Relaxed structures from a DFT study of the gas-phase reaction MoO2Br2 + Si(OOH)(OSiH3)3 → MoO(OOSi(OSiH3)3)(OH)Br2; second reactant: a molecular model of a hydroperoxide, surface modeled: silica

They can include metastable forms and fragments. Learned potentials proposed many of the starting structures.

A free molecule (2 Br, 10 H, 1 Mo, 7 O and 4 Si atoms, singlet), relaxed in ωB97X-D3(BJ):
24
pbc="F F F"
Mo -0.924 0.663 2.199
Br 0.219 -1.517 2.741
Br -2.062 2.369 0.855
O -2.425 -0.459 2.059
H -2.37 -1.394 2.294
O -1.033 1.325 3.694
O 0.809 1.226 1.755
O 1.709 0.625 0.885
Si 0.938 0.203 -0.547
O 0.856 1.426 -1.569
Si 0.711 3.075 -1.626
H 0.919 3.636 -0.271
H -0.634 3.416 -2.139
H 1.75 3.577 -2.557
O 1.762 -1.016 -1.171
Si 2.045 -2.599 -0.764
H 0.745 -3.255 -0.48
H 2.926 -2.663 0.422
H 2.692 -3.236 -1.934
O -0.558 -0.235 -0.046
Si -1.786 -1.108 -0.782
H -1.998 -2.359 -0.026
H -3.002 -0.279 -0.845
H -1.288 -1.423 -2.144

The reactants' complex (2 Br, 10 H, 1 Mo, 7 O and 4 Si atoms, singlet), relaxed in ωB97X-D3(BJ):
24
pbc="F F F"
Mo 2.613 1.499 -0.912
Br 1.544 3.389 0.113
Br 1.498 0.372 -2.72
O 3.859 2.229 -1.714
O 3.372 0.461 0.155
O 1.136 -0.349 1.512
H 2.082 -0.451 1.289
O 0.695 0.399 0.368
Si -0.826 -0.225 -0.025
O -1.723 -0.266 1.307
Si -1.729 -1.055 2.758
H -1.04 -2.362 2.626
H -1.057 -0.222 3.782
H -3.146 -1.271 3.137
O -1.418 0.81 -1.093
Si -1.954 2.36 -1.256
H -3.33 2.319 -1.806
H -1.055 3.069 -2.197
H -1.953 3.039 0.062
O -0.649 -1.693 -0.65
Si 0.517 -2.769 -1.089
H 0.231 -4.056 -0.412
H 0.481 -2.954 -2.559
H 1.853 -2.274 -0.675
